Relaxed surfaces of TlSb2Ni17Nb3Ta2 (P4/mmm)

Miller indices refer to the conventional cell with roughly a = 3.6 Å, c = 27.0 Å. A slab's termination, or an adsorbate's site, needn't be the most stable one. Unless it was free, the lattice is the bulk crystal's, which may come from another functional.

A (001) slab (3 Nb, 17 Ni, 2 Sb, 2 Ta and 1 Tl atoms), relaxed in r2SCAN with the first 18 atoms held:
25
Lattice="3.6098 0 0 0 3.6098 0 0 0 39.4034" pbc="T T F"
Ni 1.805 0 12.909
Ni 0 1.805 12.909
Ni 0 0 14.755
Ta 1.805 1.805 14.772
Ni 1.805 0 16.609
Ni 0 1.805 16.609
Nb 0 0 18.468
Ni 1.805 1.805 18.468
Ni 1.805 0 20.327
Ni 0 1.805 20.327
Ni 0 0 22.181
Ta 1.805 1.805 22.164
Ni 1.805 0 24.028
Ni 0 1.805 24.028
Nb 0 0 25.848
Ni 1.805 1.805 25.923
Ni 1.805 0 27.687
Ni 0 1.805 27.687
Sb 1.805 1.805 7.456
Ni 1.805 0 9.255
Ni 0 1.805 9.255
Ni 1.805 1.805 11.029
Nb 0 0 11.083
Sb 1.805 1.805 29.508
Tl 0 0 31.885

A (114) slab (15 Nb, 85 Ni, 10 Sb, 10 Ta and 5 Tl atoms), relaxed in r2SCAN with the first 47 atoms held:
125
Lattice="5.1051 0 0 0 28.8385 0 0 0 27.0547" pbc="T T F"
Ni 1.276 13.899 11.372
Ni 3.829 13.899 11.372
Ni 1.276 21.686 11.591
Ni 3.829 21.686 11.591
Ni 2.553 3.832 11.655
Nb 0 3.903 11.682
Ni 0 11.708 11.908
Nb 2.553 11.708 11.908
Tl 2.553 26.127 11.908
Nb 0 19.514 12.133
Ni 1.276 1.73 12.224
Ni 3.829 1.73 12.224
Ni 2.553 19.584 12.16
Ni 1.276 9.518 12.443
Ni 3.829 9.518 12.443
Ni 1.276 17.359 12.682
Ni 3.829 17.359 12.682
Sb 0 28.435 12.781
Ni 0 7.332 12.98
Ta 2.553 7.348 12.986
Ta 0 15.164 13.216
Ni 2.553 15.18 13.222
Sb 2.553 22.916 13.421
Ni 1.276 5.153 13.52
Ni 3.829 5.153 13.52
Ni 1.276 12.995 13.759
Ni 3.829 12.995 13.759
Ni 0 2.929 14.043
Ni 1.276 20.782 13.978
Ni 3.829 20.782 13.978
Nb 2.553 2.999 14.069
Nb 0 10.804 14.295
Ni 2.553 10.804 14.295
Tl 0 25.224 14.295
Nb 2.553 18.61 14.52
Ni 0 18.68 14.547
Ni 1.276 0.827 14.612
Ni 3.829 0.827 14.612
Ni 1.276 8.614 14.83
Ni 3.829 8.614 14.83
Ni 1.276 16.456 15.07
Ni 3.829 16.456 15.07
Sb 2.553 27.531 15.168
Ta 0 6.444 15.374
Ni 2.553 6.428 15.368
Ni 0 14.277 15.609
Ta 2.553 14.261 15.603
Ni 1.313 5.328 7.2
Ni 3.792 5.328 7.2
Sb 0 3.164 7.591
Ni 1.268 19.039 8.089
Ni 3.838 19.039 8.089
Ni 0 9.181 8.3
Sb 2.553 24.311 8.291
Ta 2.553 9.171 8.38
Ni 2.553 16.95 8.436
Ta 0 16.916 8.561
Ni 1.286 7.09 8.761
Ni 3.819 7.09 8.761
Tl 0 26.276 8.902
Ni 1.332 14.798 9.032
Ni 3.774 14.798 9.032
Nb 2.553 4.801 9.222
Ni 1.241 22.478 9.211
Ni 3.864 22.478 9.211
Ni 0 4.945 9.366
Nb 0 12.623 9.548
Ni 2.553 12.653 9.531
Ni 0 20.423 9.715
Nb 2.553 20.417 9.743
Ni 1.255 2.69 9.826
Ni 3.85 2.69 9.826
Ni 1.279 10.468 10.038
Ni 3.826 10.468 10.038
Sb 2.553 0.596 10.316
Ni 1.268 18.219 10.362
Ni 3.837 18.219 10.362
Ni 2.553 8.227 10.588
Ta 0 8.266 10.575
Ni 0 16.04 10.838
Ta 2.553 16.067 10.8
Sb 0 23.783 10.979
Ni 1.293 6.074 11.16
Ni 3.812 6.074 11.16
Ni 1.272 4.28 15.873
Ni 3.834 4.28 15.873
Sb 0 21.938 15.861
Ni 1.264 12.11 16.114
Ni 3.841 12.11 16.114
Ni 2.553 2.071 16.44
Ni 1.296 19.843 16.378
Ni 3.809 19.843 16.378
Nb 0 2.114 16.475
Nb 2.553 9.911 16.702
Ni 0 9.968 16.705
Ni 2.553 17.63 16.877
Nb 0 17.751 16.988
Ni 1.292 28.808 17.026
Ni 3.813 28.808 17.026
Ni 1.261 7.755 17.158
Ni 3.844 7.755 17.158
Ni 1.265 15.475 17.394
Ni 3.84 15.475 17.394
Ta 2.553 5.556 17.708
Ni 0 5.509 17.839
Ni 2.553 13.263 18
Ta 0 13.342 18.057
Tl 2.553 26.008 18.127
Ni 1.26 3.378 18.225
Ni 3.845 3.378 18.225
Ni 1.328 11.165 18.488
Ni 3.777 11.165 18.488
Nb 2.553 1.226 18.741
Sb 2.553 19.45 18.671
Ni 0 1.411 18.821
Nb 0 9.038 18.993
Ni 2.553 9.006 19.067
Ni 1.284 17.267 19.11
Ni 3.821 17.267 19.11
Sb 0 27.825 19.086
Tl 0 21.279 19.167
Ni 1.283 6.908 19.407
Ni 3.823 6.908 19.407
Nb 2.553 15.099 19.533
Ni 0 15.323 19.531

A (101) slab (9 Nb, 51 Ni, 6 Sb, 6 Ta and 3 Tl atoms), relaxed in r2SCAN with the first 31 atoms held:
75
Lattice="3.6098 0 0 0 27.2111 0 0 0 26.5295" pbc="T T F"
Ni 0 18.637 11.2
Nb 0 5.573 11.272
Ni 1.805 7.377 11.513
Ni 1.805 20.516 11.451
Ni 0 22.264 11.685
Ni 0 9.207 11.758
Sb 1.805 24.047 11.924
Ni 1.805 11.044 12.004
Nb 0 12.887 12.251
Ni 1.805 14.73 12.498
Sb 1.805 1.727 12.578
Ni 0 16.567 12.744
Ni 0 3.51 12.817
Ni 1.805 18.397 12.988
Ni 1.805 5.259 13.051
Nb 0 20.202 13.23
Ni 0 7.137 13.302
Ta 1.805 8.985 13.55
Ni 1.805 22.025 13.474
Ni 0 10.805 13.793
Ni 1.805 12.648 14.04
Tl 0 26.253 14.04
Ni 0 14.49 14.287
Ta 1.805 16.311 14.53
Ni 1.805 3.27 14.606
Nb 0 5.094 14.85
Ni 0 18.158 14.777
Ni 1.805 20.037 15.029
Ni 1.805 6.898 15.091
Ni 0 8.728 15.336
Ni 0 21.786 15.263
Ni 1.805 4.681 7.385
Nb 0 6.372 7.637
Ni 1.805 7.921 8.083
Ni 0 9.742 8.213
Sb 1.805 2.484 8.618
Ni 1.805 11.619 8.551
Nb 0 13.378 8.66
Ni 1.805 15.105 9.021
Ni 0 4.198 9.087
Ni 0 17.019 9.185
Ni 1.805 5.864 9.462
Ni 1.805 18.906 9.553
Nb 0 20.601 9.652
Ni 0 7.629 9.781
Ta 1.805 9.527 9.944
Ni 1.805 22.35 9.961
Ni 0 11.358 10.235
Tl 0 0.109 10.253
Ni 1.805 13.136 10.446
Ni 0 14.914 10.71
Ni 1.805 3.752 10.921
Ta 1.805 16.78 10.897
Ni 1.805 10.524 15.561
Sb 1.805 23.517 15.57
Nb 0 12.395 15.894
Ni 1.805 14.283 16.067
Ni 0 16.063 16.316
Ni 0 3.158 16.374
Sb 1.805 1.51 16.461
Ni 1.805 17.849 16.531
Ni 1.805 4.871 16.587
Ni 0 6.748 16.796
Nb 0 19.68 16.859
Ta 1.805 8.5 17.063
Ni 1.805 21.481 17.121
Ni 0 10.252 17.253
Ni 1.805 12.165 17.58
Ni 0 14.088 17.769
Ta 1.805 15.835 18.069
Ni 0 17.539 18.231
Ni 1.805 19.299 18.593
Tl 0 23.734 18.604
Ni 0 21.092 18.856
Sb 1.805 20.944 20.492

A (110) slab (15 Nb, 85 Ni, 10 Sb, 10 Ta and 5 Tl atoms), relaxed in r2SCAN with the first 37 atoms held:
125
Lattice="5.1051 0 0 0 26.9706 0 0 0 27.6627" pbc="T T F"
Ni 1.276 4.266 12.555
Ni 3.829 4.266 12.555
Ni 1.276 7.926 12.555
Ni 3.829 7.926 12.555
Ni 1.276 11.626 12.555
Ni 3.829 11.626 12.555
Ni 1.276 15.344 12.555
Ni 3.829 15.344 12.555
Ni 1.276 19.045 12.555
Ni 3.829 19.045 12.555
Ni 1.276 22.705 12.555
Ni 3.829 22.705 12.555
Tl 2.553 0 13.831
Sb 0 2.467 13.831
Ni 0 6.03 13.831
Nb 2.553 6.105 13.831
Ta 0 9.79 13.831
Ni 2.553 9.773 13.831
Ni 0 13.485 13.831
Nb 2.553 13.485 13.831
Ta 0 17.181 13.831
Ni 2.553 17.198 13.831
Ni 0 20.94 13.831
Nb 2.553 20.865 13.831
Sb 0 24.503 13.831
Ni 1.276 4.266 15.108
Ni 3.829 4.266 15.108
Ni 1.276 7.926 15.108
Ni 3.829 7.926 15.108
Ni 1.276 11.626 15.108
Ni 3.829 11.626 15.108
Ni 1.276 15.344 15.108
Ni 3.829 15.344 15.108
Ni 1.276 19.045 15.108
Ni 3.829 19.045 15.108
Ni 1.276 22.705 15.108
Ni 3.829 22.705 15.108
Ni 1.297 22.414 7.522
Ni 3.808 22.414 7.522
Ni 1.284 8.029 7.647
Ni 3.821 8.029 7.647
Sb 0 4.054 7.699
Ni 1.27 15.348 7.688
Ni 3.835 15.348 7.688
Tl 2.553 2.066 7.918
Sb 0 24.314 8.523
Nb 2.553 6.128 8.742
Ni 0 6.269 8.696
Ni 2.553 9.803 8.712
Ni 0 13.494 8.702
Ni 2.553 17.187 8.709
Ni 0 20.801 8.738
Ta 0 9.819 8.834
Nb 2.553 13.455 8.795
Ta 0 17.188 8.831
Nb 2.553 20.75 8.793
Ni 1.273 4.323 9.946
Ni 3.832 4.323 9.946
Ni 1.277 11.643 9.963
Ni 3.828 11.643 9.963
Ni 1.269 18.997 10
Ni 3.836 18.997 10
Ni 1.297 22.657 9.975
Ni 3.808 22.657 9.975
Ni 1.284 7.952 10.08
Ni 3.822 7.952 10.08
Ni 1.279 15.332 10.068
Ni 3.826 15.332 10.068
Tl 0 0.052 10.761
Sb 2.553 2.504 11.197
Nb 0 13.469 11.241
Nb 0 20.86 11.235
Sb 2.553 24.487 11.236
Ni 2.553 6.039 11.272
Nb 0 6.089 11.256
Ni 0 9.791 11.295
Ta 2.553 9.819 11.251
Ni 2.553 13.481 11.286
Ni 0 17.177 11.302
Ta 2.553 17.185 11.255
Ni 2.553 20.921 11.294
Sb 2.553 2.483 16.427
Ni 2.553 6.05 16.369
Nb 0 6.11 16.428
Ni 0 9.793 16.361
Ta 2.553 9.785 16.408
Nb 0 13.501 16.422
Ni 2.553 13.489 16.377
Ni 0 17.179 16.368
Ta 2.553 17.151 16.412
Nb 0 20.882 16.406
Ni 2.553 20.932 16.391
Sb 2.553 24.466 16.465
Tl 0 26.919 16.902
Ni 1.279 11.638 17.595
Ni 3.826 11.638 17.595
Ni 1.284 19.018 17.583
Ni 3.822 19.018 17.583
Ni 1.297 4.314 17.688
Ni 3.808 4.314 17.688
Ni 1.269 7.973 17.662
Ni 3.836 7.973 17.662
Ni 1.277 15.328 17.699
Ni 3.828 15.328 17.699
Ni 1.273 22.647 17.716
Ni 3.832 22.647 17.716
Ta 0 9.783 18.832
Ta 0 17.151 18.829
Ni 0 6.169 18.924
Nb 2.553 6.22 18.87
Nb 2.553 13.516 18.867
Nb 2.553 20.842 18.92
Ni 2.553 9.783 18.954
Ni 0 13.476 18.961
Ni 2.553 17.168 18.951
Ni 0 20.702 18.967
Sb 0 2.656 19.14
Tl 2.553 24.904 19.745
Ni 1.27 11.623 19.975
Ni 3.835 11.623 19.975
Ni 1.284 18.942 20.016
Ni 3.821 18.942 20.016
Sb 0 22.916 19.963
Ni 1.297 4.556 20.141
Ni 3.808 4.556 20.141

A (114) slab (15 Nb, 85 Ni, 10 Sb, 10 Ta and 5 Tl atoms), relaxed in r2SCAN with the first 48 atoms held:
125
Lattice="5.1051 0 0 0 28.8385 0 0 0 27.6881" pbc="T T F"
Sb 2.553 21.109 11.668
Ni 1.276 3.346 11.766
Ni 3.829 3.346 11.766
Ni 1.276 11.188 12.006
Ni 3.829 11.188 12.006
Ni 1.276 18.975 12.224
Ni 3.829 18.975 12.224
Ni 0 1.121 12.289
Nb 2.553 1.191 12.316
Nb 0 8.997 12.541
Ni 2.553 8.997 12.541
Tl 0 23.416 12.541
Nb 2.553 16.802 12.767
Ni 0 16.873 12.793
Ni 1.276 27.858 12.858
Ni 3.829 27.858 12.858
Ni 1.276 6.806 13.077
Ni 3.829 6.806 13.077
Ni 1.276 14.648 13.316
Ni 3.829 14.648 13.316
Sb 2.553 25.724 13.415
Ta 0 4.637 13.62
Ni 2.553 4.621 13.614
Ta 2.553 12.453 13.85
Ni 0 12.469 13.856
Sb 0 20.205 14.055
Ni 1.276 2.442 14.154
Ni 3.829 2.442 14.154
Ni 1.276 10.284 14.393
Ni 3.829 10.284 14.393
Ni 1.276 18.071 14.612
Ni 3.829 18.071 14.612
Ni 2.553 0.217 14.676
Nb 0 0.288 14.703
Ni 0 8.093 14.928
Nb 2.553 8.093 14.928
Tl 2.553 22.512 14.928
Nb 0 15.899 15.154
Ni 2.553 15.969 15.181
Ni 1.276 26.954 15.245
Ni 3.829 26.954 15.245
Ni 1.276 5.903 15.464
Ni 3.829 5.903 15.464
Ni 1.276 13.744 15.703
Ni 3.829 13.744 15.703
Sb 0 24.82 15.802
Ni 0 3.717 16.001
Ta 2.553 3.733 16.007
Ni 1.298 20.454 7.434
Ni 3.807 20.454 7.434
Ni 0 18.496 8.004
Nb 2.553 18.449 8.078
Ni 1.28 1.101 8.185
Ni 3.825 1.101 8.185
Sb 2.553 27.809 8.494
Ni 1.224 16.368 8.632
Ni 3.881 16.368 8.632
Ni 2.553 6.426 8.922
Ta 0 6.432 9.013
Sb 0 21.921 9.01
Ni 0 14.219 9.065
Ta 2.553 14.217 9.165
Ni 1.313 4.323 9.395
Ni 3.792 4.323 9.395
Ni 1.226 12.087 9.668
Ni 3.879 12.087 9.668
Ni 1.295 19.849 9.82
Ni 3.81 19.849 9.82
Tl 2.553 24.312 9.822
Nb 0 2.161 9.945
Ni 2.553 2.167 9.902
Ni 0 9.945 10.167
Nb 2.553 9.912 10.176
Nb 0 17.702 10.347
Ni 2.553 17.733 10.427
Ni 1.269 28.812 10.45
Ni 3.836 28.812 10.45
Ni 1.27 7.748 10.661
Ni 3.835 7.748 10.661
Ni 1.283 15.516 10.965
Ni 3.822 15.516 10.965
Sb 0 26.672 10.971
Ni 0 5.504 11.206
Ta 2.553 5.559 11.202
Ta 0 13.36 11.43
Ni 2.553 13.346 11.458
Ta 0 11.55 16.267
Ni 2.553 11.592 16.265
Ni 1.28 1.57 16.507
Ni 3.825 1.57 16.507
Sb 2.553 19.197 16.498
Ni 1.282 9.401 16.743
Ni 3.823 9.401 16.743
Ni 1.268 17.077 17.019
Ni 3.837 17.077 17.019
Ni 0 28.196 17.069
Nb 2.553 28.242 17.108
Nb 0 7.194 17.337
Ni 2.553 7.237 17.313
Ni 0 14.811 17.518
Nb 2.553 14.957 17.575
Ni 1.26 26.095 17.659
Ni 3.845 26.095 17.659
Ni 1.292 5.044 17.792
Ni 3.813 5.044 17.792
Ni 1.236 12.758 18.072
Ni 3.869 12.758 18.072
Ta 0 2.851 18.346
Ni 2.553 2.801 18.473
Ni 0 10.639 18.638
Ta 2.553 10.62 18.555
Tl 0 23.298 18.77
Ni 1.292 0.671 18.857
Ni 3.813 0.671 18.857
Ni 1.22 8.478 19.093
Ni 3.885 8.478 19.093
Sb 0 16.533 19.223
Nb 0 27.351 19.374
Ni 2.553 27.545 19.451
Nb 2.553 6.361 19.615
Ni 0 6.325 19.701
Tl 2.553 18.443 19.743
Sb 2.553 25.124 19.724
Ni 1.272 4.217 20.036
Ni 3.833 4.217 20.036

A (112) slab (15 Nb, 85 Ni, 10 Sb, 10 Ta and 5 Tl atoms), relaxed in r2SCAN with the first 43 atoms held:
125
Lattice="5.1051 0 0 0 27.4495 0 0 0 27.203" pbc="T T F"
Sb 0 1 11.552
Ni 1.276 21.596 11.554
Ni 3.829 21.596 11.554
Ni 0 15.949 11.784
Ta 2.553 15.932 11.781
Ni 1.276 10.236 12.002
Ni 3.829 10.236 12.002
Ni 0 4.501 12.215
Nb 2.553 4.575 12.229
Nb 0 19.552 12.466
Ni 2.553 19.625 12.48
Ni 1.276 13.89 12.693
Ni 3.829 13.89 12.693
Ta 0 8.195 12.914
Ni 2.553 8.178 12.911
Ni 1.276 2.53 13.141
Ni 3.829 2.53 13.141
Sb 2.553 23.126 13.143
Ni 1.276 17.526 13.381
Ni 3.829 17.526 13.381
Ni 0 11.826 13.602
Nb 2.553 11.826 13.602
Tl 0 25.551 13.602
Ni 1.276 6.126 13.822
Ni 3.829 6.126 13.822
Sb 2.553 0.525 14.06
Ni 1.276 21.122 14.062
Ni 3.829 21.122 14.062
Ta 0 15.457 14.289
Ni 2.553 15.474 14.292
Ni 1.276 9.762 14.51
Ni 3.829 9.762 14.51
Ni 2.553 4.026 14.723
Nb 0 4.1 14.737
Nb 2.553 19.077 14.974
Ni 0 19.151 14.988
Ni 1.276 13.415 15.201
Ni 3.829 13.415 15.201
Ni 0 7.703 15.419
Ta 2.553 7.72 15.422
Ni 1.276 2.055 15.649
Ni 3.829 2.055 15.649
Sb 0 22.652 15.651
Sb 2.553 22.603 6.811
Tl 0 24.554 7.421
Ni 2.553 20.262 7.5
Nb 0 20.463 7.545
Ni 1.231 5.188 7.577
Ni 3.874 5.188 7.577
Ni 1.275 14.775 7.877
Ni 3.83 14.775 7.877
Ni 2.553 9.154 7.982
Ta 0 9.155 8.055
Sb 2.553 3.132 8.285
Ni 1.293 18.442 8.438
Ni 3.812 18.442 8.438
Ni 0 12.802 8.564
Nb 2.553 12.743 8.653
Ni 1.263 7.188 8.814
Ni 3.842 7.188 8.814
Ni 1.265 21.994 9.011
Ni 3.84 21.994 9.011
Ni 2.553 16.418 9.187
Ta 0 16.393 9.325
Ni 1.27 10.723 9.468
Ni 3.835 10.723 9.468
Tl 2.553 0.203 9.655
Nb 0 5.004 9.66
Ni 2.553 5.156 9.779
Nb 2.553 19.992 9.943
Ni 0 20.043 9.968
Ni 1.292 14.333 10.245
Ni 3.813 14.333 10.245
Ni 0 8.639 10.403
Ta 2.553 8.662 10.389
Ni 1.293 3.009 10.629
Ni 3.812 3.009 10.629
Sb 0 23.556 10.59
Ni 1.28 17.972 10.914
Ni 3.825 17.972 10.914
Nb 0 12.294 11.056
Ni 2.553 12.286 11.1
Ni 1.26 6.613 11.335
Ni 3.845 6.613 11.335
Ni 1.26 17.039 15.868
Ni 3.845 17.039 15.868
Nb 0 11.358 16.147
Ni 2.553 11.365 16.103
Ni 1.28 5.68 16.289
Ni 3.825 5.68 16.289
Sb 0 0.096 16.613
Ni 1.293 20.642 16.574
Ni 3.812 20.642 16.574
Ni 0 15.013 16.8
Ta 2.553 14.989 16.814
Ni 1.292 9.319 16.958
Ni 3.813 9.319 16.958
Ni 0 3.609 17.235
Nb 2.553 3.659 17.26
Ni 2.553 18.496 17.424
Nb 0 18.647 17.543
Tl 2.553 23.448 17.548
Ni 1.27 12.929 17.735
Ni 3.835 12.929 17.735
Ta 0 7.258 17.878
Ni 2.553 7.233 18.016
Ni 1.265 1.658 18.192
Ni 3.84 1.658 18.192
Ni 1.263 16.464 18.389
Ni 3.842 16.464 18.389
Ni 0 10.85 18.639
Nb 2.553 10.909 18.55
Ni 1.293 5.21 18.765
Ni 3.812 5.21 18.765
Sb 2.553 20.52 18.918
Ta 0 14.496 19.149
Ni 2.553 14.498 19.221
Ni 1.275 8.877 19.326
Ni 3.83 8.877 19.326
Ni 1.231 18.463 19.626
Ni 3.874 18.463 19.626
Nb 0 3.189 19.658
Ni 2.553 3.39 19.703
Tl 0 26.547 19.782
Sb 2.553 1.048 20.392

A (111) slab (15 Nb, 85 Ni, 10 Sb, 10 Ta and 5 Tl atoms), relaxed in r2SCAN with the first 48 atoms held:
125
Lattice="5.1051 0 0 2.5525 27.0911 0 0 0 27.4307" pbc="T T F"
Ni 2.553 16.881 11.612
Ta 5.105 16.864 11.61
Ni 1.276 3.886 11.664
Ni 3.829 3.886 11.664
Ni 1.276 7.53 12.009
Ni 3.829 7.53 12.009
Nb 2.553 20.532 11.957
Ni 5.105 20.607 11.964
Sb 5.105 24.154 12.3
Ni 1.276 11.214 12.357
Ni 3.829 11.214 12.357
Tl 2.553 26.61 12.532
Ni 3.829 14.915 12.708
Ni 6.381 14.915 12.708
Sb 2.553 1.975 12.765
Ni 2.553 5.522 13.101
Nb 5.105 5.597 13.108
Ni 3.829 18.599 13.056
Ni 6.381 18.599 13.056
Ni 3.829 22.243 13.401
Ni 6.381 22.243 13.401
Ni 5.105 9.248 13.453
Ta 2.553 9.265 13.455
Ni 2.553 12.944 13.803
Nb 5.105 12.944 13.803
Ni 1.276 3.646 14.205
Ni 3.829 3.646 14.205
Ta 2.553 16.624 14.151
Ni 5.105 16.64 14.153
Ni 1.276 7.289 14.55
Ni 3.829 7.289 14.55
Nb 5.105 20.291 14.498
Ni 2.553 20.366 14.505
Sb 2.553 23.913 14.841
Ni 1.276 10.973 14.898
Ni 3.829 10.973 14.898
Tl 5.105 26.37 15.074
Ni 3.829 14.675 15.249
Ni 6.381 14.675 15.249
Sb 5.105 1.735 15.306
Ni 5.105 5.282 15.642
Nb 2.553 5.357 15.649
Ni 3.829 18.359 15.597
Ni 6.381 18.359 15.597
Ni 3.829 22.002 15.942
Ni 6.381 22.002 15.942
Ni 2.553 9.008 15.994
Ta 5.105 9.024 15.996
Tl 5.105 2.296 6.795
Sb 2.553 4.332 6.763
Ni 3.889 21.23 7.33
Ni 6.321 21.23 7.33
Ni 3.823 15.362 7.834
Ni 6.387 15.362 7.834
Nb 5.105 6.129 8.076
Ni 2.553 6.368 8.072
Ni 3.865 19.002 8.114
Ni 6.345 19.002 8.114
Ta 2.553 9.683 8.524
Ni 5.105 9.73 8.453
Sb 2.553 23.014 8.598
Ni 2.553 13.46 8.694
Nb 5.105 13.415 8.783
Ni 5.105 17.123 8.986
Ni 1.275 4.24 9.059
Ni 3.83 4.24 9.059
Ta 2.553 17.118 9.126
Tl 5.105 24.977 9.067
Ni 2.553 20.621 9.422
Nb 5.105 20.847 9.388
Ni 1.252 7.811 9.5
Ni 3.853 7.811 9.5
Ni 1.288 11.451 9.744
Ni 3.817 11.451 9.744
Sb 5.105 2.314 10.145
Ni 3.842 15.131 10.232
Ni 6.368 15.131 10.232
Ni 5.105 5.776 10.547
Nb 2.553 5.851 10.54
Ni 3.852 18.816 10.573
Ni 6.358 18.816 10.573
Ni 3.811 22.477 10.848
Ni 6.399 22.477 10.848
Ni 2.553 9.515 10.913
Ta 5.105 9.546 10.905
Nb 2.553 13.168 11.209
Ni 5.105 13.161 11.259
Ni 5.105 12.728 16.346
Nb 2.553 12.72 16.395
Ta 5.105 16.341 16.7
Ni 2.553 16.367 16.692
Ni 1.295 3.414 16.755
Ni 3.81 3.414 16.755
Ni 1.253 7.072 17.032
Ni 3.852 7.072 17.032
Ni 5.105 20.106 17.04
Nb 2.553 20.038 17.078
Ni 1.263 10.758 17.374
Ni 3.842 10.758 17.374
Sb 5.105 23.559 17.483
Ni 3.817 14.435 17.861
Ni 6.394 14.435 17.861
Ni 3.855 18.079 18.105
Ni 6.355 18.079 18.105
Nb 5.105 5.039 18.217
Ni 2.553 5.268 18.184
Tl 5.105 0.905 18.539
Ta 2.553 8.771 18.478
Ni 3.839 21.646 18.537
Ni 6.372 21.646 18.537
Ni 5.105 8.766 18.619
Nb 5.105 12.474 18.824
Ni 2.553 12.428 18.911
Sb 2.553 2.874 19.005
Ta 2.553 16.203 19.083
Ni 5.105 16.163 19.149
Ni 1.24 6.887 19.49
Ni 3.865 6.887 19.49
Nb 5.105 19.745 19.524
Ni 2.553 19.513 19.553
Ni 1.282 10.526 19.772
Ni 3.823 10.526 19.772
Ni 1.218 4.661 20.275
Ni 3.887 4.661 20.275
Sb 2.553 21.618 20.745

A (100) slab (9 Nb, 51 Ni, 6 Sb, 6 Ta and 3 Tl atoms), relaxed in r2SCAN with the first 25 atoms held:
75
Lattice="3.6098 0 0 0 26.9706 0 0 0 23.9246" pbc="T T F"
Tl 0 0 11.06
Ni 1.805 4.266 11.06
Nb 0 6.105 11.06
Ni 1.805 7.926 11.06
Ni 0 9.773 11.06
Ni 1.805 11.626 11.06
Nb 0 13.485 11.06
Ni 1.805 15.344 11.06
Ni 0 17.198 11.06
Ni 1.805 19.045 11.06
Nb 0 20.865 11.06
Ni 1.805 22.705 11.06
Sb 1.805 2.467 12.865
Ni 0 4.266 12.865
Ni 1.805 6.03 12.865
Ni 0 7.926 12.865
Ta 1.805 9.79 12.865
Ni 0 11.626 12.865
Ni 1.805 13.485 12.865
Ni 0 15.344 12.865
Ta 1.805 17.181 12.865
Ni 0 19.045 12.865
Ni 1.805 20.94 12.865
Ni 0 22.705 12.865
Sb 1.805 24.503 12.865
Ni 1.805 4.582 7.422
Nb 0 6.322 7.395
Nb 0 13.485 7.435
Nb 0 20.648 7.395
Ni 1.805 22.388 7.422
Ni 0 9.805 7.478
Ni 0 17.165 7.478
Tl 0 0 7.582
Ni 1.805 7.953 7.598
Ni 1.805 11.725 7.563
Ni 1.805 15.246 7.563
Ni 1.805 19.017 7.598
Sb 1.805 2.605 9.059
Ni 0 4.387 9.147
Ni 0 22.583 9.147
Sb 1.805 24.365 9.059
Ni 1.805 6.111 9.248
Ta 1.805 9.828 9.215
Ni 1.805 13.485 9.237
Ta 1.805 17.142 9.215
Ni 1.805 20.859 9.248
Ni 0 7.926 9.305
Ni 0 11.692 9.262
Ni 0 15.279 9.262
Ni 0 19.045 9.305
Ni 1.805 7.982 14.65
Ni 1.805 18.989 14.65
Ni 1.805 4.255 14.686
Nb 0 6.102 14.718
Ni 0 9.775 14.676
Ni 1.805 11.588 14.656
Nb 0 13.485 14.736
Ni 1.805 15.383 14.656
Ni 0 17.195 14.676
Nb 0 20.868 14.718
Ni 1.805 22.716 14.686
Tl 0 0 15.276
Ni 1.805 6.139 16.439
Ni 0 8.018 16.376
Ta 1.805 9.79 16.419
Ni 0 11.548 16.369
Ni 1.805 13.485 16.438
Ni 0 15.423 16.369
Ta 1.805 17.18 16.419
Ni 0 18.953 16.376
Ni 1.805 20.832 16.439
Ni 0 4.375 16.454
Ni 0 22.595 16.454
Sb 1.805 2.752 16.76
Sb 1.805 24.219 16.76
